Relaxed point defects in MgGeO3 (Pbca)

Each is one defect in a periodic cell, named by the atoms that it adds and removes. Nearby atoms may have rearranged, and its site needn't be the most stable one. Unless it was free, the lattice is the bulk crystal's, which may come from another functional.

Ag in place of one Mg atom (AgGe32Mg31O96, charge +2, atomic moments summing to 1 μB), relaxed in r2SCAN:
160
Lattice="-5.3437 0 8.9467 5.3437 0 8.9467 0 18.8519 0" pbc="T T T"
Ag 0.812 2.311 1.426
O 0.08 12.793 1.432
Ge 0.207 14.534 1.383
O 0.715 17.833 1.542
O 0.853 5.761 1.809
O -0.867 15.247 2.617
O -0.699 8.349 2.896
O 1.713 1.216 3.035
Ge 1.03 8.898 3.042
O 0.965 10.652 3.013
Ge 1.65 18.269 3.03
O -0.123 3.379 3.106
Ge -0.209 5.15 3.096
Mg -0.829 11.744 3.05
O 2.486 3.5 4.323
O 0.153 12.946 4.314
Mg -1.808 7.16 4.385
O 1.786 8.101 4.373
Mg -0.866 16.517 4.385
O 0.875 17.544 4.379
O -0.892 1.329 4.557
Mg 0.854 2.296 4.648
O -0.15 5.899 4.644
O -1.782 10.745 4.562
Mg 1.809 11.727 4.563
O -2.515 15.327 4.615
Ge -2.848 4.339 5.849
Ge 2.464 4.339 5.844
Ge -1.637 0.51 5.882
O -2.747 6.078 5.905
O 2.596 6.074 5.904
Mg 0.836 7.138 5.898
O -0.955 8.212 5.926
Ge -1.02 9.972 5.904
Ge 0.204 13.74 5.853
O 0.085 15.486 5.898
Mg -3.495 16.504 5.875
Mg 1.849 16.511 5.895
O -1.708 17.613 5.917
O -3.368 1.061 6.033
O 1.965 1.055 6.05
O 0.715 10.495 6.041
O -3.53 13.044 6.31
O 1.816 13.05 6.306
O 0.887 3.621 6.365
O -1.781 3.626 7.086
O 3.556 3.627 7.08
O -0.856 13.046 7.104
O -0.701 1.054 7.35
O -1.958 10.494 7.375
O 3.385 10.496 7.374
Ge -4.33 0.501 7.461
Ge 1.025 0.508 7.515
O -0.074 6.088 7.517
Mg -1.834 7.142 7.521
Mg 3.495 7.127 7.536
O -3.629 8.21 7.488
O 1.715 8.211 7.492
Ge -3.693 9.971 7.51
Ge 1.651 9.97 7.513
O -2.589 15.484 7.507
O 2.753 15.483 7.521
Mg -0.827 16.516 7.527
O -4.384 17.61 7.481
O 0.964 17.611 7.49
Ge -0.196 4.354 7.578
Ge -2.465 13.74 7.558
Ge 2.874 13.738 7.562
O -3.507 1.299 8.786
O 1.749 1.334 8.848
Mg -1.74 2.27 8.786
Mg 3.463 2.317 8.797
O -2.822 5.903 8.769
O 2.509 5.894 8.783
O -5.187 15.347 8.802
O 0.145 15.336 8.797
O -4.454 10.741 8.854
O 0.887 10.745 8.852
Mg -0.863 11.728 8.854
Mg 4.481 11.724 8.854
Mg -4.473 7.167 9.032
Mg 0.873 7.155 9.044
O -0.888 8.105 9.048
O 4.454 8.104 9.044
Mg -3.521 16.52 9.021
Mg 1.8 16.524 9.037
O -1.797 17.553 9.029
O 3.545 17.55 9.022
O -0.189 3.547 9.122
O 5.106 3.541 9.094
O -2.52 12.949 9.099
O 2.821 12.939 9.098
O -2.742 3.361 10.331
Ge 2.466 5.114 10.325
Ge -2.854 5.156 10.316
Ge 0.2 14.53 10.327
O -0.981 1.236 10.4
O 4.342 1.229 10.38
Mg 0.814 2.329 10.375
O 2.59 3.364 10.37
Ge -1.645 8.898 10.38
Ge 3.7 8.897 10.38
O -1.713 10.652 10.403
O 3.638 10.651 10.404
Mg -3.5 11.746 10.364
Mg 1.842 11.741 10.366
O 0.077 12.789 10.381
Ge -1.027 18.323 10.363
Ge 4.311 18.274 10.375
O -3.374 8.341 10.525
O 1.967 8.359 10.518
O 0.706 17.804 10.511
O 0.863 5.804 10.802
O 1.808 15.235 10.782
O -3.538 15.252 10.799
O -1.808 5.765 11.599
O 3.53 5.812 11.576
O -0.862 15.236 11.576
O -0.707 8.35 11.846
O -1.958 17.81 11.849
O 3.382 17.814 11.851
O 1.703 1.228 11.963
Mg -1.81 2.309 12.042
Mg 3.449 2.33 12.028
O -0.083 3.361 11.998
Ge 1.025 8.897 11.984
O 0.96 10.652 11.96
Mg -0.831 11.742 11.995
O -2.595 12.792 11.983
O 2.749 12.788 11.98
Ge -2.467 14.533 12.036
Ge 2.874 14.53 12.027
Ge 1.632 18.319 11.99
Ge -0.179 5.107 12.063
O 2.496 3.545 13.259
Mg -1.797 7.15 13.335
O 1.781 8.107 13.318
O 0.146 12.937 13.268
Mg -0.852 16.524 13.33
O 0.884 17.539 13.329
O -0.882 1.32 13.536
Mg 0.867 2.303 13.521
O -1.784 10.739 13.51
Mg 1.809 11.725 13.508
O -0.163 5.887 13.606
O -2.519 15.345 13.564
Mg 0.836 7.137 14.831
Ge 0.204 13.736 14.805
O 0.083 15.481 14.848
Ge -1.649 0.514 14.852
O -0.957 8.205 14.881
Ge -1.022 9.965 14.852
O -1.706 17.616 14.875
O 0.712 10.494 14.988
O 0.907 3.599 15.294
O -0.857 13.049 16.06
O -0.706 1.065 16.325
Ge -0.192 4.344 16.454
O -0.073 6.073 16.473
Mg -0.827 16.503 16.467

Ag in place of one Mg atom (AgGe32Mg31O96, charge +1), loosely relaxed in r2SCAN:
160
Lattice="-5.3437 0 8.9467 5.3437 0 8.9467 0 18.8519 0" pbc="T T T"
O 0.088 12.79 1.428
Ge 0.206 14.532 1.369
O 0.692 17.767 1.54
O 0.864 5.804 1.839
O -0.865 15.24 2.608
O -0.702 8.352 2.908
O -0.132 3.372 2.977
Ge 1.03 8.899 3.044
O 0.966 10.653 3.016
Ge 1.654 18.271 3.002
Ge -0.213 5.15 3.082
Mg -0.819 11.755 3.056
O 0.171 12.957 4.308
O 2.361 3.503 4.398
Mg -1.814 7.147 4.391
O 1.776 8.085 4.369
Mg -0.852 16.532 4.362
O 0.886 17.549 4.365
O -0.922 1.27 4.509
Ag 0.753 2.354 4.631
O -1.781 10.747 4.56
Mg 1.816 11.734 4.559
O -2.505 15.337 4.61
O -0.163 5.849 4.658
Ge -2.841 4.331 5.849
Ge 0.211 13.745 5.847
Ge -1.648 0.511 5.935
O -2.745 6.073 5.906
O 2.591 6.078 5.905
Mg 0.819 7.134 5.891
O -0.961 8.21 5.922
Ge -1.023 9.972 5.898
O 0.086 15.491 5.897
Mg -3.499 16.511 5.87
Mg 1.847 16.521 5.875
O -1.694 17.62 5.914
O -3.365 1.06 6.025
Ge 2.451 4.356 5.988
O 0.715 10.488 6.033
O 1.977 1.048 6.078
O -3.529 13.045 6.311
O 1.815 13.045 6.314
O 0.952 3.626 6.607
O -1.77 3.628 7.093
O 3.623 3.596 7.058
O -0.857 13.045 7.092
O -0.687 1.094 7.347
O -1.958 10.489 7.372
O 3.388 10.491 7.375
Ge -4.313 0.515 7.496
Ge 1.035 0.521 7.545
O -0.091 6.115 7.531
Mg -1.852 7.145 7.535
Mg 3.51 7.137 7.544
O -3.634 8.209 7.492
O 1.717 8.213 7.487
Ge -3.695 9.971 7.51
Ge 1.652 9.975 7.508
O -2.585 15.486 7.498
O 2.753 15.487 7.504
Mg -0.821 16.507 7.528
O -4.373 17.616 7.469
O 0.958 17.624 7.493
Ge -2.463 13.741 7.557
Ge 2.881 13.742 7.561
Ge -0.241 4.39 7.681
O -3.553 1.33 8.808
Mg 3.534 2.305 8.839
O -2.82 5.893 8.793
O 2.493 5.892 8.766
O -4.452 10.746 8.849
O 0.891 10.747 8.847
O -5.18 15.325 8.778
O 0.159 15.326 8.79
O 1.769 1.351 8.861
Mg -1.82 2.304 8.865
Mg -0.857 11.732 8.851
Mg 4.487 11.732 8.852
Mg -4.467 7.15 9.043
Mg 0.87 7.177 9.044
O -0.893 8.117 9.049
Mg -3.529 16.529 9.017
Mg 1.813 16.526 9.033
O -1.789 17.547 9.014
O 3.547 17.539 9.022
O 5.176 3.529 9.116
O 4.457 8.095 9.061
O -2.502 12.953 9.096
O 2.841 12.952 9.099
O -0.25 3.587 9.212
Mg -4.516 2.277 10.314
Ge -2.87 5.099 10.328
Ge 2.457 5.122 10.314
Ge 0.205 14.524 10.323
O -0.96 1.217 10.385
O 4.37 1.223 10.386
Mg 0.798 2.33 10.373
O -2.787 3.354 10.408
O 2.565 3.376 10.362
Ge -1.646 8.907 10.382
Ge 3.704 8.9 10.387
O -1.708 10.66 10.403
O 3.642 10.654 10.403
Mg 1.852 11.749 10.355
Mg -3.493 11.754 10.355
O 0.089 12.783 10.374
Ge -1.026 18.307 10.361
Ge 4.306 18.31 10.361
O -3.375 8.36 10.523
O 1.97 8.361 10.522
O 0.712 17.796 10.501
O 0.857 5.816 10.797
O -3.533 15.237 10.782
O 1.808 15.234 10.786
O -1.837 5.759 11.623
O 3.522 5.814 11.571
O -0.861 15.224 11.568
O -3.586 1.173 11.827
O -0.706 8.353 11.845
O -1.95 17.763 11.833
O 3.377 17.812 11.847
Mg 3.433 2.321 11.939
O 1.688 1.23 11.966
Mg -1.858 2.284 11.98
O -0.119 3.368 12.032
Ge 1.026 8.897 11.989
O 0.965 10.651 11.959
Mg -0.822 11.751 12.002
O -2.586 12.787 11.981
O 2.759 12.789 11.98
Ge -2.469 14.528 12.027
Ge 2.878 14.53 12.026
Ge 1.635 18.316 11.979
Ge -0.198 5.118 12.051
O 2.534 3.508 13.271
Mg -1.799 7.147 13.326
O 1.778 8.102 13.321
O 0.168 12.946 13.258
Mg -0.857 16.527 13.314
O 0.881 17.542 13.321
O -0.912 1.35 13.519
Mg 0.859 2.311 13.526
O -1.783 10.738 13.508
Mg 1.814 11.731 13.504
O -0.163 5.904 13.59
O -2.518 15.335 13.558
Ge -1.63 0.516 14.845
Mg 0.828 7.12 14.837
Ge -1.022 9.967 14.848
Ge 0.207 13.739 14.794
O 0.082 15.484 14.839
O -0.963 8.205 14.88
O -1.707 17.618 14.863
O 0.714 10.487 14.983
O 0.914 3.621 15.29
O -0.858 13.044 16.042
O -0.697 1.054 16.313
Ge -0.148 4.333 16.527
O -0.073 6.074 16.472
Mg -0.825 16.516 16.469

Cu in place of one Mg atom (CuGe32Mg31O96, charge -1), loosely relaxed in r2SCAN:
160
Lattice="-5.3437 0 8.9467 5.3437 0 8.9467 0 18.8519 0" pbc="T T T"
Mg 0.822 2.317 1.414
O 0.089 12.787 1.431
Ge 0.213 14.532 1.376
O 0.693 17.743 1.563
O 0.861 5.851 1.858
O -0.852 15.222 2.627
O -0.145 3.39 2.913
O -0.714 8.382 2.909
Ge 1.024 8.896 3.047
O 0.966 10.656 3.022
Ge 1.654 18.313 3.02
Ge -0.218 5.109 3.081
Mg -0.819 11.75 3.06
O 2.497 3.61 4.275
O 0.169 12.949 4.321
Mg -1.819 7.116 4.383
O 1.776 8.109 4.384
Mg -0.855 16.567 4.377
O 0.909 17.506 4.354
O -0.926 1.25 4.493
Cu 0.783 2.298 4.548
O -0.178 5.902 4.625
O -1.781 10.755 4.572
Mg 1.811 11.731 4.568
O -2.495 15.32 4.631
Ge -1.637 0.533 5.882
Ge -2.848 4.316 5.852
Ge 2.436 4.306 5.85
O -2.761 6.067 5.904
O 2.574 6.064 5.92
Mg 0.814 7.088 5.893
O -0.972 8.204 5.928
Ge -1.029 9.958 5.903
Ge 0.21 13.753 5.853
O 0.094 15.494 5.904
Mg -3.485 16.538 5.884
Mg 1.859 16.549 5.883
O -1.702 17.617 5.934
O -3.382 1.053 6.033
O 0.705 10.49 6.045
O 2.001 1.047 6.059
O -3.53 13.042 6.324
O 1.81 13.043 6.325
O 0.897 3.627 6.454
O -1.806 3.647 7.13
O 3.551 3.613 7.07
O -0.858 13.047 7.096
O -0.715 1.059 7.366
O -1.968 10.49 7.373
O 3.378 10.49 7.374
Ge -4.301 0.532 7.513
Ge 1.032 0.554 7.496
O -0.104 6.097 7.536
Mg -1.861 7.108 7.539
Mg 3.484 7.088 7.532
O -3.646 8.204 7.492
O 1.703 8.206 7.495
Ge -3.703 9.959 7.515
Ge 1.643 9.96 7.515
O -2.579 15.489 7.515
O 2.76 15.489 7.514
Mg -0.818 16.55 7.533
O -4.366 17.62 7.487
O 0.962 17.635 7.49
Ge -0.2 4.348 7.624
Ge -2.461 13.748 7.566
Ge 2.88 13.749 7.565
O -3.544 1.318 8.845
Mg 3.526 2.308 8.839
O -2.846 5.923 8.802
O 2.494 5.917 8.806
O -4.453 10.755 8.847
O 0.891 10.756 8.847
O -5.17 15.313 8.78
O 0.168 15.325 8.786
O 1.763 1.333 8.857
Mg -1.812 2.308 8.867
Mg -0.86 11.729 8.853
Mg 4.484 11.73 8.853
Mg -4.494 7.115 9.04
Mg 0.853 7.131 9.048
O -0.893 8.127 9.045
O 4.448 8.109 9.042
Mg -3.532 16.559 9.037
Mg 1.805 16.57 9.031
O 3.563 17.517 9.034
O 5.189 3.517 9.072
O -2.502 12.945 9.098
O 2.842 12.946 9.098
O -1.778 17.522 9.052
O -0.207 3.566 9.17
Ge -2.894 5.113 10.334
Ge 2.459 5.115 10.341
Ge 0.212 14.532 10.323
O -0.956 1.227 10.405
O 4.369 1.215 10.376
Mg 0.811 2.326 10.366
O -2.768 3.375 10.376
O 2.57 3.373 10.368
Ge -1.648 8.901 10.386
Ge 3.695 8.894 10.379
O -1.705 10.661 10.405
O 3.638 10.654 10.4
Mg -3.492 11.749 10.362
Mg 1.853 11.748 10.36
O 0.091 12.787 10.375
Ge -1.028 18.325 10.385
Ge 4.319 18.313 10.366
O -3.385 8.387 10.517
O 1.957 8.379 10.519
O 0.709 17.784 10.516
O 0.855 5.82 10.809
O -3.521 15.216 10.786
O 1.819 15.224 10.786
O -1.808 5.834 11.556
O 3.521 5.849 11.571
O -0.848 15.211 11.582
O -3.582 1.189 11.834
O -1.947 17.75 11.85
O 3.373 17.768 11.828
O -0.714 8.381 11.859
O 1.703 1.229 11.957
Mg -1.891 2.322 12.04
Mg 3.506 2.32 11.992
O -0.095 3.363 12.006
Ge -0.223 5.104 12.04
Ge 1.023 8.896 11.995
O 0.968 10.656 11.966
Mg -0.82 11.75 12.006
O -2.584 12.785 11.99
O 2.761 12.788 11.987
Ge -2.46 14.53 12.043
Ge 2.884 14.533 12.038
Ge 1.649 18.324 11.982
O 2.526 3.526 13.26
Mg -1.83 7.1 13.338
O 1.781 8.116 13.332
O 0.171 12.942 13.269
Mg -0.853 16.556 13.322
O 0.905 17.517 13.313
O -0.878 1.313 13.52
Mg 0.868 2.302 13.514
O -1.783 10.752 13.519
Mg 1.813 11.73 13.512
O -0.172 5.918 13.568
O -2.496 15.311 13.585
Mg 0.816 7.094 14.833
Ge 0.211 13.745 14.801
O 0.098 15.486 14.848
Ge -1.63 0.525 14.863
O -0.973 8.2 14.876
Ge -1.031 9.954 14.85
O -1.679 17.608 14.871
O 0.703 10.488 14.991
O 0.878 3.63 15.244
O -0.861 13.044 16.042
O -0.689 1.051 16.335
Ge -0.201 4.314 16.487
O -0.09 6.065 16.456
Mg -0.815 16.536 16.474

Cu in place of one Mg atom (CuGe32Mg31O96, atomic moments summing to 1 μB), relaxed in r2SCAN:
160
Lattice="-5.3437 0 8.9467 5.3437 0 8.9467 0 18.8519 0" pbc="T T T"
Mg 0.817 2.311 1.396
O 0.086 12.791 1.427
Ge 0.21 14.534 1.372
O 0.698 17.772 1.559
O 0.855 5.815 1.847
O -0.858 15.234 2.616
O 1.724 1.204 2.939
O -0.71 8.366 2.901
O -0.114 3.369 2.988
Ge 1.025 8.896 3.042
O 0.965 10.654 3.016
Ge 1.645 18.309 3.025
Ge -0.215 5.113 3.087
Mg -0.822 11.751 3.056
O 2.379 3.479 4.336
O 0.167 12.953 4.314
Mg -1.818 7.125 4.381
O 1.774 8.096 4.374
Mg -0.853 16.552 4.371
O 0.896 17.527 4.366
O -0.854 1.321 4.537
Cu 0.804 2.339 4.54
O -0.176 5.884 4.636
O -1.784 10.75 4.565
Mg 1.811 11.732 4.562
O -2.5 15.336 4.618
Ge 0.208 13.75 5.85
Ge -1.615 0.546 5.897
Ge -2.869 4.321 5.854
Ge 2.417 4.302 5.884
O 2.573 6.043 5.894
O -2.761 6.065 5.904
Mg 0.814 7.103 5.886
O -0.971 8.202 5.924
Ge -1.03 9.96 5.899
O 0.089 15.494 5.9
Mg -3.488 16.535 5.876
Mg 1.854 16.536 5.88
O -1.691 17.641 5.914
O -3.353 1.067 6.025
O 0.705 10.487 6.038
O 1.986 1.058 6.058
O -3.53 13.05 6.315
O 1.812 13.048 6.316
O 0.864 3.61 6.443
O -1.821 3.634 7.124
O 3.548 3.601 7.066
O -0.859 13.049 7.095
O -0.697 1.078 7.368
O -1.968 10.488 7.371
O 3.377 10.487 7.371
Ge -4.299 0.532 7.494
Ge 1.038 0.543 7.513
O -0.099 6.086 7.526
Mg -1.858 7.119 7.534
Mg 3.489 7.102 7.529
O -3.645 8.202 7.489
O 1.705 8.2 7.485
Ge -3.703 9.961 7.511
Ge 1.643 9.959 7.51
O -2.579 15.495 7.505
O 2.76 15.492 7.509
Mg -0.817 16.537 7.527
O -4.367 17.627 7.475
O 0.965 17.635 7.488
Ge -0.232 4.348 7.624
Ge -2.463 13.75 7.56
Ge 2.879 13.748 7.561
O -3.557 1.326 8.831
Mg 3.528 2.303 8.844
O -2.838 5.912 8.797
O 2.493 5.899 8.782
O 0.888 10.748 8.844
O -4.456 10.75 8.846
Mg -0.861 11.731 8.849
Mg 4.483 11.731 8.85
O -5.172 15.328 8.781
O 0.166 15.332 8.787
O 1.774 1.335 8.858
Mg -1.819 2.305 8.866
Mg -4.488 7.126 9.037
Mg 0.858 7.14 9.04
O -0.894 8.116 9.042
O 4.447 8.099 9.043
Mg -3.529 16.551 9.028
Mg 1.811 16.553 9.031
O -1.781 17.537 9.035
O 3.56 17.531 9.031
O 5.171 3.524 9.086
O -2.506 12.953 9.095
O 2.838 12.95 9.096
O -0.209 3.557 9.162
Ge -2.887 5.106 10.327
Ge 2.46 5.112 10.323
Ge 0.209 14.533 10.321
O -0.966 1.226 10.402
O 4.371 1.224 10.386
Mg 0.809 2.326 10.368
O -2.777 3.364 10.385
O 2.573 3.369 10.374
Ge -1.649 8.901 10.378
Ge 3.697 8.896 10.377
O -1.708 10.659 10.4
O 3.638 10.654 10.398
Mg 1.85 11.748 10.355
Mg -3.494 11.751 10.356
O 0.088 12.79 10.372
Ge -1.029 18.32 10.375
Ge 4.315 18.318 10.367
O -3.382 8.37 10.517
O 1.962 8.367 10.516
O 0.709 17.795 10.511
O 0.855 5.812 10.794
O -3.528 15.231 10.785
O 1.814 15.233 10.786
O -1.829 5.787 11.593
O 3.524 5.815 11.569
O -0.856 15.227 11.57
O -0.711 8.363 11.846
O -1.96 17.776 11.843
O 3.38 17.799 11.844
O 1.707 1.231 11.964
Mg -1.88 2.31 12.012
Mg 3.488 2.322 11.985
O -0.111 3.365 12.011
Ge -0.209 5.111 12.039
Ge 1.023 8.896 11.987
O 0.964 10.653 11.96
Mg -0.823 11.75 12.003
O -2.586 12.789 11.984
O 2.758 12.791 11.983
Ge -2.463 14.532 12.034
Ge 2.881 14.534 12.031
Ge 1.644 18.323 11.982
O 2.523 3.515 13.27
Mg -1.819 7.118 13.327
O 1.778 8.105 13.321
O 0.166 12.948 13.262
Mg -0.857 16.549 13.32
O 0.891 17.536 13.318
O -0.893 1.329 13.511
Mg 0.861 2.306 13.512
O -1.785 10.746 13.511
Mg 1.811 11.731 13.507
O -0.168 5.908 13.573
O -2.503 15.326 13.571
Ge -1.635 0.529 14.847
Mg 0.818 7.106 14.831
Ge -1.032 9.956 14.846
Ge 0.208 13.747 14.796
O 0.092 15.491 14.843
O -0.975 8.197 14.873
O -1.697 17.622 14.868
O 0.703 10.486 14.986
O 0.867 3.622 15.255
O -0.86 13.049 16.042
O -0.689 1.058 16.312
Ge -0.205 4.319 16.496
O -0.091 6.063 16.457
Mg -0.818 16.532 16.471

Cu in place of one Mg atom (CuGe32Mg31O96, charge +1, atomic moments summing to 1.9 μB), loosely relaxed in r2SCAN:
160
Lattice="-5.3437 0 8.9467 5.3437 0 8.9467 0 18.8519 0" pbc="T T T"
Mg 0.816 2.318 1.377
O 0.083 12.795 1.434
Ge 0.202 14.536 1.383
O 0.704 17.822 1.577
O 0.861 5.776 1.848
O -0.867 15.243 2.625
O -0.702 8.351 2.903
O 1.671 1.25 3.046
Ge 1.03 8.899 3.042
O 0.965 10.654 3.017
O -0.059 3.34 3.071
Ge -0.193 5.124 3.116
Mg -0.825 11.752 3.061
Ge 1.622 18.301 3.061
O 2.409 3.481 4.333
O 0.163 12.955 4.319
Mg -1.814 7.14 4.388
O 1.779 8.093 4.371
Mg -0.867 16.533 4.384
O 0.867 17.552 4.406
O -0.838 1.337 4.561
Cu 0.862 2.309 4.554
O -1.786 10.746 4.567
Mg 1.811 11.733 4.566
O -2.517 15.34 4.622
O -0.163 5.884 4.659
Ge -1.626 0.539 5.91
Ge -2.894 4.329 5.855
Ge 2.426 4.321 5.89
O -2.758 6.068 5.908
O 2.579 6.051 5.891
Mg 0.823 7.132 5.891
O -0.966 8.204 5.929
Ge -1.03 9.966 5.905
Ge 0.204 13.745 5.855
O 0.08 15.491 5.907
Mg -3.5 16.527 5.885
Mg 1.845 16.52 5.896
O -1.7 17.641 5.918
O -3.356 1.077 6.037
O 1.951 1.083 6.021
O 0.708 10.486 6.044
O 0.827 3.595 6.326
O -3.533 13.053 6.317
O 1.813 13.055 6.317
O -1.836 3.62 7.107
O 3.528 3.603 7.079
O -0.861 13.051 7.104
O -0.702 1.083 7.369
O -1.966 10.488 7.377
O 3.378 10.487 7.377
Ge -4.309 0.531 7.501
Ge 1.025 0.539 7.51
O -0.082 6.065 7.511
Mg -1.851 7.125 7.532
Mg 3.499 7.124 7.538
O -3.639 8.203 7.494
O 1.709 8.201 7.491
Ge -3.702 9.964 7.517
Ge 1.643 9.964 7.518
O -2.587 15.495 7.51
O 2.756 15.495 7.517
Mg -0.824 16.525 7.533
O -4.376 17.63 7.485
O 0.964 17.638 7.488
Ge -0.247 4.332 7.577
Ge -2.468 13.748 7.566
Ge 2.876 13.748 7.569
O -3.566 1.324 8.843
O 1.778 1.337 8.838
O -2.827 5.901 8.796
O 2.51 5.889 8.778
O -5.183 15.345 8.8
O 0.162 15.342 8.797
Mg -1.819 2.299 8.852
Mg 3.529 2.296 8.852
O -4.457 10.747 8.854
O 0.886 10.744 8.854
Mg -0.862 11.734 8.855
Mg 4.482 11.733 8.856
Mg -4.478 7.137 9.042
Mg 0.868 7.139 9.042
O -0.889 8.101 9.044
Mg -3.531 16.542 9.034
Mg 1.811 16.545 9.04
O -1.791 17.544 9.037
O 3.554 17.549 9.041
O -0.177 3.527 9.105
O 5.157 3.529 9.102
O 4.454 8.097 9.054
O -2.51 12.96 9.104
O 2.834 12.954 9.104
Ge -2.866 5.103 10.326
Ge 2.472 5.105 10.319
Ge 0.202 14.538 10.329
O -0.98 1.231 10.403
O 4.378 1.237 10.408
Mg 0.818 2.322 10.363
O -2.77 3.354 10.388
O 2.589 3.36 10.384
Ge -1.644 8.899 10.375
Ge 3.702 8.899 10.383
O -1.709 10.655 10.403
O 3.638 10.655 10.406
Mg -3.497 11.753 10.359
Mg 1.846 11.751 10.361
O 0.082 12.796 10.38
Ge -1.035 18.322 10.374
Ge 4.302 18.327 10.381
O -3.375 8.355 10.522
O 1.97 8.358 10.522
O 0.7 17.805 10.519
O 0.867 5.802 10.785
O -3.541 15.25 10.8
O 1.805 15.244 10.797
O -1.824 5.769 11.608
O 3.539 5.774 11.587
O -0.869 15.25 11.568
O -0.704 8.354 11.841
O -1.982 17.832 11.858
O 3.377 17.814 11.862
O 1.702 1.229 11.969
Mg -1.841 2.324 11.992
Mg 3.474 2.314 11.998
O -0.095 3.372 11.999
Ge -0.189 5.12 12.045
Ge 1.028 8.898 11.987
O 0.962 10.654 11.962
Mg -0.825 11.752 12.007
O -2.589 12.795 11.988
O 2.754 12.792 11.988
Ge -2.47 14.536 12.036
Ge 2.873 14.534 12.037
Ge 1.634 18.32 11.994
O 2.519 3.511 13.276
Mg -1.804 7.14 13.322
O 1.779 8.103 13.321
O 0.16 12.955 13.266
Mg -0.862 16.541 13.333
O 0.875 17.549 13.335
O -0.908 1.349 13.51
Mg 0.858 2.307 13.513
O -1.786 10.743 13.513
Mg 1.808 11.731 13.512
O -0.159 5.906 13.583
O -2.517 15.348 13.565
Ge -1.641 0.538 14.842
Mg 0.822 7.123 14.837
Ge 0.203 13.748 14.802
O -0.972 8.201 14.878
Ge -1.031 9.963 14.851
O 0.079 15.494 14.853
O -1.718 17.639 14.874
O 0.705 10.486 14.991
O 0.848 3.62 15.266
O -0.86 13.054 16.053
O -0.7 1.07 16.308
Ge -0.216 4.328 16.508
O -0.088 6.066 16.464
Mg -0.825 16.529 16.481
